Relaxed point defects in AlSi23C23N (Cm)

Each is one defect in a periodic cell, named by the atoms that it adds and removes. Nearby atoms may have rearranged, and its site needn't be the most stable one. Unless it was free, the lattice is the bulk crystal's, which may come from another functional.

One interstitial C atom (Al3C70N3Si69, charge +3, atomic moments summing to 0.6 μB), loosely relaxed in r2SCAN:
145
Lattice="10.6675 0 -0.0001 5.3338 9.2397 -0.0001 -0.0028 0 15.1097" pbc="T T T"
Al 10.59 -0.001 0.044
Si 2.572 1.536 0.037
Si 8.044 1.552 0.007
Si 10.623 3.099 0.002
Si 2.682 4.607 0.001
Si 8.017 4.629 -0.001
Si 5.29 6.139 0.001
Si 7.906 7.701 0.037
Si 13.378 7.684 0.006
Si 5.466 -0.001 0.143
C 5.33 -0.001 1.947
C 2.646 1.526 1.889
C 7.99 1.55 1.881
C 5.32 3.052 1.941
C 10.651 3.088 1.888
C 7.98 4.604 1.871
C 13.313 4.633 1.872
C 5.317 6.149 1.888
C 10.655 6.186 1.941
C 7.979 7.712 1.889
C 13.324 7.687 1.88
C 10.658 -0.001 1.987
Si 7.13 -0.001 2.544
Si 9.78 1.542 2.543
Si 7.091 3.073 2.542
Si 12.42 3.092 2.519
Si 4.434 4.609 2.525
Si 9.768 4.63 2.524
Si 7.086 6.147 2.518
Si 12.425 6.166 2.542
Si 4.446 7.697 2.543
Si 1.741 0 2.565
Si 4.43 1.55 2.556
Si 9.764 7.689 2.556
C 1.781 0.001 4.437
C 7.115 0 4.415
C 4.43 1.533 4.428
C 9.768 1.551 4.425
C 7.11 3.08 4.42
C 12.439 3.08 4.402
C 4.431 4.619 4.411
C 9.765 4.622 4.411
C 7.106 6.16 4.402
C 12.444 6.16 4.42
C 9.764 7.707 4.428
C 15.102 7.69 4.425
Si 8.894 0.001 5.043
Si 6.218 1.542 5.038
Si 11.549 1.544 5.043
Si 3.546 3.081 5.04
Si 8.886 3.085 5.047
Si 6.213 4.62 5.032
Si 11.546 4.621 5.031
Si 8.88 6.161 5.04
Si 14.219 6.157 5.047
Si 6.216 7.698 5.042
Si 11.552 7.7 5.038
Si 3.549 0.001 5.059
C 3.56 0.002 6.949
C 8.892 0.001 6.928
C 0.891 1.542 6.938
C 6.223 1.54 6.929
C 3.552 3.078 6.934
C 8.891 3.083 6.933
C 6.219 4.623 6.922
C 11.553 4.619 6.921
C 3.558 6.158 6.933
C 8.885 6.163 6.934
C 6.225 7.7 6.937
C 11.557 7.701 6.93
Si 5.341 0.002 7.547
Si 8.006 1.541 7.543
Si 5.334 3.085 7.544
Si 7.996 4.619 7.543
Si 13.329 4.624 7.543
Si 10.668 6.157 7.543
Si 13.339 7.701 7.544
Si -0.001 0.002 7.555
Si 2.666 1.539 7.553
Si 10.669 3.083 7.554
Si 5.335 6.161 7.554
Si 8 7.704 7.553
C 8.011 1.54 9.439
C 5.337 3.085 9.448
C 7.997 4.615 9.438
C 13.331 4.626 9.437
C 10.67 6.157 9.448
C 13.345 7.702 9.44
C 0.002 0.001 9.459
C 5.359 0.001 9.478
C 2.675 1.536 9.485
C 10.678 3.079 9.462
C 5.344 6.163 9.462
C 8.009 7.707 9.485
Si 3.587 0.001 10.001
Si 6.251 1.56 10.043
Si 3.556 3.102 10.036
Si 8.893 3.079 10.047
Si 8.89 6.138 10.036
Si 3.559 6.162 10.047
Si 11.585 7.681 10.043
Si 8.89 0.001 10.065
Si 0.883 1.532 10.077
Si 6.229 4.621 10.065
Si 11.563 4.62 10.064
Si 6.218 7.708 10.077
C 3.532 3.127 11.931
C 8.89 3.076 11.932
C 8.867 6.112 11.931
C 3.556 6.164 11.932
C 8.879 0 11.962
C 11.548 1.537 11.987
C 6.254 1.566 11.962
C 6.224 4.616 11.979
C 11.559 4.625 11.979
C 6.215 7.703 11.986
C 11.588 7.674 11.962
C 3.569 -0.001 12.171
Si 4.506 1.703 12.465
Si 9.839 7.536 12.464
Si 1.688 0 12.62
Si 9.751 1.545 12.594
Si 7.15 3.102 12.568
Si 12.43 3.081 12.587
Si 9.774 4.587 12.58
Si 4.439 4.652 12.581
Si 12.484 6.137 12.568
Si 7.097 6.157 12.587
Si 15.086 7.694 12.593
Si 12.447 9.239 12.587
C 4.18 0.001 13.594
C 4.326 1.305 14.355
C 9.733 1.614 14.443
N 7.164 3.069 14.431
C 4.395 4.632 14.431
C 9.731 4.607 14.43
N 12.498 6.167 14.431
C 4.404 7.625 14.442
C 9.659 7.937 14.353
C 12.42 3.082 14.469
C 7.086 6.155 14.469
N 7.091 9.238 14.474
C 12.464 9.238 14.48
Al 5.341 3.067 15.105
Al 10.676 6.171 15.104

One interstitial C atom (Al3C70N3Si69, charge -1, atomic moments summing to 0.5 μB), loosely relaxed in r2SCAN:
145
Lattice="10.6675 0 -0.0001 5.3338 9.2397 -0.0001 -0.0028 0 15.1097" pbc="T T T"
Al 5.35 3.087 0.006
Al 10.68 6.14 0.004
Al 10.574 0.023 0.076
Si 2.772 1.823 0.144
N 1.744 0.492 0.155
C 8.011 7.668 1.835
C 5.316 0.019 1.897
C 7.989 1.563 1.873
C 10.682 3.08 1.9
C 8.012 4.6 1.871
C 13.338 4.684 1.879
C 5.335 6.173 1.885
C 13.321 7.702 1.872
C 2.757 1.703 2.012
C 5.373 3.109 1.971
C 10.682 6.163 1.967
C 15.935 9.238 2.025
Si 1.786 0.062 2.299
Si 7.1 0.013 2.496
Si 9.776 1.541 2.54
Si 7.117 3.092 2.54
Si 4.461 4.635 2.52
Si 9.795 4.627 2.521
Si 7.114 6.162 2.494
Si 12.434 6.186 2.54
Si 9.774 7.698 2.51
Si 15.105 7.707 2.542
Si 4.492 1.593 2.577
Si 12.454 3.15 2.558
C 1.797 0.015 4.342
C 7.115 0.008 4.395
C 9.769 1.561 4.427
C 7.131 3.087 4.428
C 12.441 3.116 4.435
C 4.44 4.634 4.416
C 9.775 4.622 4.418
C 7.115 6.161 4.389
C 12.453 6.173 4.427
C 9.772 7.713 4.406
C 15.1 7.687 4.428
C 4.467 1.548 4.451
Si 3.545 0.011 5.017
Si 8.893 0.005 5.028
Si 0.9 1.537 5.002
Si 6.236 1.548 5.045
Si 3.56 3.091 5.04
Si 6.225 4.627 5.025
Si 11.55 4.638 5.048
Si 8.889 6.169 5.021
Si 6.234 7.726 4.99
Si 11.551 7.711 5.025
Si 8.897 3.089 5.054
Si 14.222 6.164 5.051
C 3.556 0.002 6.919
C 8.888 0.001 6.921
C 0.891 1.541 6.909
C 6.232 1.541 6.929
C 3.556 3.084 6.928
C 8.892 3.083 6.94
C 6.224 4.619 6.915
C 11.552 4.627 6.934
C 8.889 6.16 6.914
C 14.219 6.158 6.934
C 6.224 7.701 6.9
C 11.555 7.703 6.918
Si 0.003 0.001 7.538
Si 5.335 0.002 7.546
Si 2.665 1.54 7.543
Si 5.335 3.079 7.549
Si 7.999 4.623 7.55
Si 5.333 6.157 7.535
Si 7.999 7.701 7.534
Si 13.333 7.702 7.549
Si 8.003 1.54 7.558
Si 10.671 3.08 7.554
Si 13.331 4.62 7.556
Si 10.664 6.165 7.552
C 2.663 1.536 9.435
C 7.998 1.531 9.448
C 5.33 3.067 9.443
C 2.659 4.61 9.446
C 7.995 4.615 9.441
C 5.326 6.136 9.427
C 10.664 6.156 9.447
C 7.997 7.689 9.424
C 13.332 7.695 9.441
C 5.333 9.231 9.438
C 10.674 9.232 9.441
C 10.668 3.075 9.454
Si 6.214 7.669 10.035
Si 8.892 9.23 10.038
Si 0.89 1.532 10.071
Si 6.221 1.531 10.075
Si 3.55 3.07 10.07
Si 8.884 3.073 10.062
Si 6.218 4.6 10.064
Si 11.554 4.618 10.077
Si 3.549 6.149 10.055
Si 8.884 6.155 10.067
Si 11.559 7.691 10.07
Si 14.224 9.232 10.072
C 8.882 3.068 11.938
C 3.547 6.146 11.934
C 6.202 7.634 11.898
C 8.898 9.224 11.898
C 0.892 1.528 11.97
C 6.215 1.527 11.978
C 3.55 3.07 11.953
C 6.215 4.579 11.961
C 11.555 4.619 11.977
C 8.885 6.144 11.95
C 11.561 7.684 11.967
C 14.222 9.228 11.957
Si 7.107 9.17 12.468
Si 4.412 1.521 12.594
Si 9.773 1.531 12.595
Si 1.787 3.076 12.598
Si 7.122 3.053 12.57
Si 4.43 4.611 12.591
Si 9.767 4.602 12.594
Si 7.107 6.114 12.569
Si 12.459 6.156 12.571
Si 4.441 7.679 12.582
Si 9.769 7.693 12.581
Si 12.445 9.227 12.59
C 7.118 8.806 14.249
C 4.4 1.507 14.448
C 9.727 1.606 14.438
N 7.175 3.031 14.431
C 9.751 4.548 14.443
C 4.408 4.673 14.443
C 7.099 5.989 14.447
N 12.515 6.19 14.431
C 4.407 7.635 14.438
C 9.779 7.718 14.429
C 12.449 3.205 14.474
C 12.421 9.236 14.474
Si 8.016 1.526 15.094
Si 10.661 3.075 15.106
Si 8.031 4.542 15.09
Si 13.36 4.691 15.095
Si 5.318 6.145 15.092
Si 8.053 7.471 15.062
Si 13.354 7.709 15.094
Si 10.603 9.237 15.107

N in place of one Al atom (Al2C69N4Si69, charge +2), loosely relaxed in r2SCAN:
144
Lattice="10.6675 0 -0.0001 5.3338 9.2397 -0.0001 -0.0028 0 15.1097" pbc="T T T"
Si 7.935 1.518 0.025
Si 10.687 3.003 0.042
Al 5.325 3.118 0.006
Si 2.704 4.622 0.002
Si 8.036 4.607 -0.001
Al 10.66 6.117 0.004
Si 5.356 6.233 0.04
Si 13.273 7.715 0.02
N 15.483 9.236 0.174
C 15.779 9.238 1.593
C 2.634 1.527 1.837
C 7.972 7.704 1.837
C 7.94 1.557 1.88
C 10.659 3.082 1.907
C 7.982 4.602 1.879
C 13.316 4.629 1.88
C 5.328 6.151 1.906
C 13.276 7.676 1.877
C 10.641 9.236 1.874
C 5.315 3.083 1.964
C 10.651 6.153 1.962
Si 7.129 9.232 2.448
Si 4.438 1.54 2.521
Si 9.729 1.583 2.491
Si 12.438 3.075 2.512
Si 4.435 4.607 2.538
Si 9.769 4.627 2.538
Si 7.106 6.155 2.513
Si 15.063 7.643 2.493
Si 9.773 7.692 2.521
Si 12.401 9.235 2.525
Si 7.066 3.095 2.553
Si 12.401 6.135 2.553
C 7.057 9.236 4.339
C 4.417 1.532 4.405
C 9.762 1.523 4.37
C 7.104 3.078 4.425
C 12.439 3.077 4.395
C 4.429 4.626 4.419
C 9.762 4.609 4.418
C 7.106 6.157 4.396
C 12.438 6.156 4.425
C 9.751 7.702 4.405
C 15.097 7.712 4.369
C 12.426 9.237 4.4
Si 6.202 1.539 5.039
Si 11.539 1.542 5.015
Si 3.544 3.08 5.043
Si 8.878 3.078 5.042
Si 6.212 4.621 5.044
Si 11.545 4.612 5.045
Si 8.878 6.154 5.043
Si 14.212 6.156 5.042
Si 6.205 7.691 5.016
Si 11.536 7.695 5.038
Si 8.868 9.237 5.022
Si 14.205 9.237 5.024
C 6.214 1.538 6.922
C 11.549 1.537 6.906
C 3.551 3.081 6.929
C 8.892 3.069 6.927
C 6.221 4.621 6.931
C 11.554 4.615 6.931
C 3.559 6.167 6.927
C 8.884 6.154 6.929
C 6.216 7.698 6.907
C 11.547 7.698 6.92
C 8.868 9.237 6.915
C 14.219 9.238 6.909
Si 7.996 1.535 7.549
Si 13.329 7.702 7.548
Si 5.331 9.237 7.545
Si 10.66 9.238 7.548
Si 2.657 1.542 7.552
Si 5.329 3.08 7.558
Si 10.669 3.074 7.562
Si 8.001 4.611 7.561
Si 13.335 4.626 7.56
Si 5.335 6.162 7.562
Si 10.663 6.157 7.557
Si 7.991 7.694 7.552
C 2.671 1.544 9.45
C 8.005 1.533 9.443
C 8.005 7.693 9.45
C 13.338 7.702 9.441
C 5.341 9.238 9.448
C 10.674 9.238 9.446
C 5.339 3.08 9.453
C 10.682 3.073 9.471
C 2.679 4.634 9.464
C 8.012 4.602 9.465
C 5.35 6.162 9.47
C 10.672 6.156 9.453
Si 0.901 1.529 10.086
Si 6.229 1.54 10.064
Si 3.563 3.086 10.077
Si 8.903 3.055 10.079
Si 6.235 4.609 10.081
Si 11.569 4.625 10.08
Si 8.897 6.15 10.076
Si 3.57 6.181 10.078
Si 6.235 7.706 10.084
Si 11.562 7.694 10.063
Si 8.897 9.237 10.058
Si 14.228 9.236 10.053
C 8.916 9.237 11.924
C 14.222 9.237 11.948
C 0.917 1.521 12.007
C 6.239 1.544 11.971
C 8.917 3.031 11.997
C 3.57 3.096 11.97
C 6.245 4.604 11.992
C 11.578 4.63 11.992
C 8.905 6.139 11.969
C 3.586 6.205 11.996
C 6.254 7.715 12.004
C 11.574 7.69 11.969
Si 4.451 1.538 12.581
Si 9.808 1.464 12.611
Si 1.796 3.081 12.591
Si 7.142 3.063 12.571
Si 4.457 4.645 12.599
Si 9.79 4.589 12.597
Si 7.131 6.153 12.589
Si 12.477 6.17 12.569
Si 9.786 7.696 12.58
Si 15.146 7.77 12.608
Si 7.18 9.238 12.618
Si 12.443 9.236 12.564
C 4.444 1.518 14.435
N 7.205 3.057 14.446
N 12.54 6.173 14.445
C 9.781 7.715 14.435
N 7.335 9.236 14.39
C 1.784 3.065 14.475
C 9.758 4.465 14.456
C 4.425 4.769 14.458
C 7.122 6.168 14.474
C 12.419 9.236 14.458
C 9.808 1.287 14.608
C 15.156 7.943 14.604
Si 2.704 1.5 15.051
Si 8.037 7.733 15.051
Si 10.615 9.238 15.085

N in place of one Al atom (Al2C69N4Si69, charge +1, atomic moments summing to 0.7 μB), loosely relaxed in r2SCAN:
144
Lattice="10.6675 0 -0.0001 5.3338 9.2397 -0.0001 -0.0028 0 15.1097" pbc="T T T"
Si 7.959 1.514 0.024
Si 10.69 2.991 0.037
Al 5.329 3.118 0.007
Si 2.704 4.624 0
Al 10.664 6.115 0.007
Si 5.357 6.24 0.037
Si 13.294 7.718 0.023
N 15.492 9.235 0.176
C 15.826 9.236 1.637
C 2.642 1.529 1.837
C 7.976 7.702 1.837
C 7.937 1.556 1.885
C 10.654 3.072 1.907
C 7.977 4.6 1.878
C 13.312 4.631 1.879
C 5.32 6.16 1.907
C 13.271 7.676 1.884
C 10.637 9.236 1.879
C 5.313 3.085 1.965
C 10.647 6.148 1.965
Si 7.078 9.235 2.405
Si 4.428 1.541 2.514
Si 9.721 1.564 2.489
Si 7.061 3.091 2.548
Si 12.434 3.072 2.504
Si 4.432 4.613 2.532
Si 9.765 4.621 2.531
Si 12.395 6.142 2.548
Si 7.1 6.161 2.504
Si 9.762 7.692 2.514
Si 15.054 7.668 2.49
Si 12.395 9.236 2.519
C 7.056 9.237 4.328
C 4.415 1.533 4.405
C 9.758 1.524 4.375
C 7.101 3.078 4.426
C 12.436 3.077 4.393
C 4.425 4.629 4.419
C 9.759 4.606 4.418
C 7.103 6.157 4.393
C 12.435 6.156 4.426
C 9.749 7.701 4.405
C 15.092 7.711 4.375
C 12.422 9.237 4.401
Si 6.197 1.539 5.034
Si 11.537 1.538 5.006
Si 3.542 3.081 5.036
Si 8.875 3.075 5.039
Si 6.209 4.622 5.039
Si 11.543 4.613 5.039
Si 8.876 6.155 5.036
Si 14.209 6.161 5.039
Si 6.203 7.697 5.006
Si 11.531 7.696 5.034
Si 8.856 9.237 5.009
Si 14.201 9.238 5.023
C 6.213 1.537 6.921
C 11.549 1.536 6.905
C 3.55 3.082 6.926
C 8.892 3.068 6.928
C 6.221 4.621 6.93
C 11.554 4.615 6.93
C 8.883 6.153 6.926
C 14.225 6.168 6.928
C 6.215 7.699 6.904
C 11.547 7.698 6.922
C 8.867 9.238 6.91
C 14.218 9.238 6.913
Si 2.658 1.542 7.549
Si 7.995 1.535 7.55
Si 7.991 7.695 7.548
Si 13.329 7.702 7.55
Si 5.332 9.238 7.545
Si 10.657 9.238 7.545
Si 5.329 3.08 7.555
Si 10.669 3.074 7.56
Si 8.001 4.611 7.56
Si 13.335 4.626 7.56
Si 5.336 6.163 7.56
Si 10.663 6.157 7.555
C 2.672 1.543 9.448
C 8.007 1.533 9.445
C 8.006 7.693 9.447
C 13.341 7.703 9.445
C 5.343 9.238 9.45
C 10.676 9.238 9.446
C 5.341 3.079 9.452
C 10.684 3.073 9.47
C 2.68 4.633 9.464
C 8.014 4.603 9.464
C 5.35 6.162 9.47
C 10.674 6.157 9.452
Si 0.904 1.528 10.088
Si 6.232 1.54 10.068
Si 3.565 3.084 10.077
Si 8.905 3.055 10.083
Si 6.236 4.609 10.083
Si 11.57 4.625 10.083
Si 3.571 6.18 10.083
Si 8.899 6.151 10.077
Si 6.238 7.706 10.088
Si 11.565 7.695 10.068
Si 8.898 9.237 10.059
Si 14.232 9.237 10.062
C 8.919 9.237 11.924
C 0.921 1.519 12.003
C 6.243 1.544 11.973
C 8.92 3.031 11.998
C 3.573 3.094 11.968
C 6.247 4.604 11.991
C 11.58 4.629 11.991
C 8.907 6.14 11.968
C 3.587 6.203 11.998
C 6.255 7.714 12.002
C 11.577 7.69 11.972
C 14.228 9.237 11.956
Si 4.455 1.537 12.585
Si 9.817 1.466 12.625
Si 1.8 3.079 12.593
Si 7.145 3.064 12.579
Si 4.459 4.644 12.603
Si 9.791 4.589 12.602
Si 7.134 6.154 12.593
Si 12.479 6.169 12.579
Si 9.789 7.697 12.585
Si 4.484 7.766 12.625
Si 7.182 9.236 12.621
Si 12.45 9.236 12.577
C 4.447 1.517 14.436
N 7.202 3.059 14.446
N 12.536 6.171 14.446
C 9.782 7.715 14.436
N 7.34 9.235 14.389
C 1.79 3.068 14.474
C 9.76 4.463 14.457
C 4.427 4.769 14.457
C 7.124 6.164 14.474
C 12.418 9.237 14.466
C 9.801 1.31 14.604
C 15.139 7.922 14.603
Si 2.707 1.502 15.055
Si 8.035 4.606 15.108
Si 8.04 7.728 15.056
Si 10.623 9.236 15.088

N in place of one Si atom (Al3C69N4Si68, charge +1), loosely relaxed in r2SCAN:
144
Lattice="10.6675 0 -0.0001 5.3338 9.2397 -0.0001 -0.0028 0 15.1097" pbc="T T T"
Al 5.324 3.078 0.015
Al 10.657 6.151 0.015
Al 15.991 9.234 0.001
C 2.661 1.521 1.879
C 7.993 1.547 1.865
C 10.655 3.069 1.876
C 7.99 4.604 1.878
C 13.323 4.625 1.88
C 5.321 6.161 1.877
C 7.995 7.708 1.88
C 13.327 7.683 1.864
C 10.664 9.235 1.877
C 5.338 3.079 1.975
C 10.672 6.152 1.975
C 5.338 9.235 1.963
Si 4.452 1.54 2.526
Si 9.782 1.531 2.518
Si 7.097 3.075 2.539
Si 12.432 3.071 2.501
Si 4.445 4.616 2.526
Si 9.78 4.615 2.525
Si 7.098 6.159 2.502
Si 12.431 6.157 2.538
Si 4.448 7.7 2.518
Si 9.786 7.691 2.527
Si 7.097 9.235 2.54
Si 12.435 9.235 2.492
C 4.438 1.53 4.426
C 9.768 1.544 4.413
C 7.118 3.076 4.43
C 12.439 3.073 4.405
C 4.432 4.629 4.427
C 9.766 4.605 4.426
C 7.107 6.16 4.405
C 12.452 6.158 4.43
C 9.773 7.705 4.427
C 15.102 7.69 4.413
C 7.117 9.236 4.432
C 12.443 9.237 4.391
Si 6.223 1.535 5.037
Si 11.545 1.532 5.038
Si 3.551 3.078 5.037
Si 6.216 4.619 5.035
Si 11.55 4.616 5.034
Si 8.886 6.157 5.037
Si 6.212 7.701 5.038
Si 11.559 7.701 5.038
Si 14.219 9.237 5.007
Si 8.884 3.07 5.056
Si 14.218 6.166 5.057
Si 8.888 9.238 5.054
C 8.885 -0.001 6.894
C 6.231 1.531 6.947
C 11.539 1.529 6.948
C 3.55 3.078 6.937
C 6.219 4.618 6.931
C 11.552 4.616 6.931
C 8.885 6.157 6.938
C 6.206 7.703 6.948
C 11.566 7.707 6.949
C 8.885 9.237 6.945
C 8.885 3.062 6.962
C 14.219 6.173 6.962
Si 5.326 -0.001 7.569
Si 2.652 1.536 7.558
Si 8.017 1.497 7.565
Si 5.336 3.073 7.556
Si 10.667 3.081 7.568
Si 7.996 4.61 7.557
Si 13.329 4.626 7.557
Si 5.333 6.154 7.569
Si 10.672 6.164 7.556
Si 7.987 7.7 7.558
Si 13.353 7.741 7.564
Si 15.951 9.236 7.563
C 5.312 -0.001 9.472
C 8.099 1.354 9.517
C 2.62 1.528 9.452
C 5.361 3.049 9.456
C 10.676 3.093 9.472
C 8.003 4.58 9.451
C 13.337 4.656 9.451
C 5.343 6.139 9.472
C 10.695 6.187 9.456
C 7.953 7.708 9.451
C 13.441 7.894 9.523
C 15.784 9.233 9.525
Si 6.237 1.494 10.104
Si 11.507 1.542 10.105
Si 8.913 3.041 10.087
Si 3.551 3.077 10.081
Si 6.231 4.596 10.092
Si 11.564 4.637 10.092
Si 3.581 6.194 10.087
Si 8.884 6.157 10.081
Si 6.173 7.687 10.105
Si 11.571 7.742 10.105
Si 8.861 9.236 10.077
N 14.212 9.223 10.078
C 14.217 9.233 11.739
C 8.88 3.081 11.946
C 14.213 6.15 11.946
C 8.876 9.236 11.949
C 0.892 1.53 11.988
C 6.218 1.546 11.988
C 3.551 3.076 11.959
C 6.224 4.605 11.99
C 11.558 4.626 11.989
C 8.884 6.156 11.959
C 6.226 7.7 11.989
C 11.552 7.686 11.988
Si 9.767 1.545 12.543
Si 4.434 7.683 12.544
Si 12.438 9.235 12.542
Si 4.426 1.531 12.599
Si 1.782 3.079 12.596
Si 7.124 3.076 12.59
Si 4.433 4.615 12.599
Si 9.767 4.615 12.598
Si 7.116 6.15 12.596
Si 12.457 6.154 12.59
Si 9.759 7.7 12.599
Si 7.124 9.234 12.591
C 4.41 1.485 14.444
C 9.73 1.566 14.402
N 7.171 3.074 14.441
C 9.74 4.559 14.443
C 4.404 4.67 14.444
N 12.505 6.153 14.441
C 9.743 7.745 14.444
C 15.065 7.662 14.403
N 7.173 9.233 14.443
C 12.454 9.234 14.436
C 12.434 3.071 14.474
C 7.1 6.157 14.475
Si 2.692 1.534 15.105
Si 8.023 1.531 15.088
Si 10.631 3.064 15.082
Si 2.688 4.611 15.106
Si 8.023 4.616 15.104
Si 5.297 6.163 15.083
Si 8.026 7.692 15.106
Si 13.357 7.696 15.087
Si 10.639 9.234 15.085

N in place of one Si atom (Al3C69N4Si68, charge -1), loosely relaxed in r2SCAN:
144
Lattice="10.6675 0 -0.0001 5.3338 9.2397 -0.0001 -0.0028 0 15.1097" pbc="T T T"
Si 2.672 1.478 0.035
Al 5.319 3.072 0.004
Al 10.652 6.166 0.003
Si 8.003 7.758 0.031
Al 5.386 9.238 0.032
C 5.325 -0.001 1.893
C 2.677 1.549 1.929
C 7.996 1.552 1.873
C 10.666 3.075 1.892
C 7.997 4.605 1.874
C 13.33 4.633 1.875
C 5.331 6.162 1.893
C 8.011 7.687 1.926
C 13.329 7.687 1.872
C 10.66 -0.001 2.006
C 5.345 3.082 1.97
C 10.679 6.157 1.969
Si 7.101 0.001 2.494
Si 9.785 1.531 2.529
Si 4.451 1.551 2.535
Si 1.778 3.08 2.511
Si 7.102 3.08 2.531
Si 4.453 4.618 2.519
Si 9.788 4.621 2.518
Si 7.111 6.159 2.51
Si 12.436 6.16 2.53
Si 4.45 7.708 2.529
Si 9.784 7.689 2.534
Si 7.105 9.238 2.536
C 1.786 0 4.434
C 7.111 0 4.395
C 4.444 1.536 4.427
C 9.767 1.551 4.423
C 7.121 3.08 4.424
C 12.443 3.088 4.407
C 4.437 4.628 4.416
C 9.771 4.613 4.415
C 7.11 6.152 4.406
C 12.454 6.161 4.423
C 9.778 7.705 4.426
C 15.1 7.689 4.423
Si 3.557 0.001 5.046
Si 8.885 0.001 5.028
Si 6.221 1.541 5.033
Si 11.553 1.543 5.028
Si 3.555 3.084 5.031
Si 6.219 4.619 5.033
Si 11.553 4.623 5.033
Si 8.889 6.159 5.03
Si 6.218 7.698 5.026
Si 11.554 7.701 5.034
Si 8.888 3.082 5.05
Si 14.221 6.16 5.05
C 3.556 0.001 6.931
C 8.879 0.001 6.919
C 6.22 1.541 6.927
C 11.551 1.545 6.917
C 3.554 3.087 6.922
C 8.886 3.081 6.938
C 6.219 4.621 6.926
C 11.553 4.622 6.925
C 8.888 6.155 6.92
C 14.219 6.161 6.938
C 6.218 7.696 6.915
C 11.553 7.702 6.927
Si 10.659 0.001 7.534
Si 2.664 1.547 7.539
Si 7.998 7.696 7.537
Si 5.332 0.002 7.559
Si 7.994 1.541 7.558
Si 5.331 3.083 7.557
Si 10.665 3.083 7.557
Si 7.996 4.621 7.558
Si 13.33 4.622 7.558
Si 5.331 6.16 7.557
Si 10.664 6.16 7.557
Si 13.327 7.703 7.558
C 10.651 0.001 9.416
C 2.664 1.552 9.416
C 7.998 7.69 9.414
C 5.325 0.002 9.46
C 7.988 1.539 9.451
C 5.331 3.087 9.457
C 10.667 3.078 9.453
C 7.997 4.619 9.451
C 13.33 4.624 9.452
C 5.333 6.164 9.454
C 10.665 6.156 9.456
C 13.32 7.704 9.451
Si 3.522 0 10.032
Si 0.896 1.519 10.042
Si 6.23 7.722 10.039
Si 8.883 0.001 10.069
Si 6.209 1.543 10.084
Si 3.549 3.08 10.073
Si 8.888 3.073 10.067
Si 6.225 4.629 10.083
Si 11.557 4.612 10.083
Si 8.882 6.161 10.072
Si 14.221 6.169 10.066
Si 11.542 7.699 10.084
C 3.321 0.002 11.895
C 0.992 1.349 11.921
C 8.914 3.046 11.944
C 3.579 6.195 11.944
C 6.325 7.894 11.919
C 8.873 0.002 11.954
C 6.175 1.537 11.986
C 3.553 3.086 11.957
C 11.568 4.58 11.986
C 6.233 4.662 11.986
C 8.889 6.153 11.957
C 11.507 7.706 11.986
N 7.102 9.237 11.982
Si 7.097 -0.001 12.594
Si 4.345 1.51 12.613
Si 9.827 1.484 12.603
Si 1.798 2.991 12.607
Si 7.124 3.083 12.584
Si 4.437 4.636 12.598
Si 9.771 4.603 12.598
Si 7.135 6.249 12.606
Si 12.457 6.16 12.584
Si 9.675 7.729 12.612
Si 4.49 7.757 12.603
C 9.759 1.577 14.45
N 7.175 3.08 14.438
C 9.748 4.561 14.445
C 4.413 4.678 14.446
N 12.51 6.156 14.438
C 4.424 7.662 14.45
C 7.099 0 14.474
C 4.394 1.485 14.457
C 1.775 3.053 14.488
C 7.107 6.183 14.487
C 9.727 7.755 14.457
N 1.855 0 14.749
Si 8.038 1.533 15.094
Si 10.646 3.068 15.099
Si 2.691 4.601 15.096
Si 8.026 4.635 15.094
Si 5.311 6.17 15.1
Si 13.37 7.704 15.093
Si 10.626 9.238 15.099
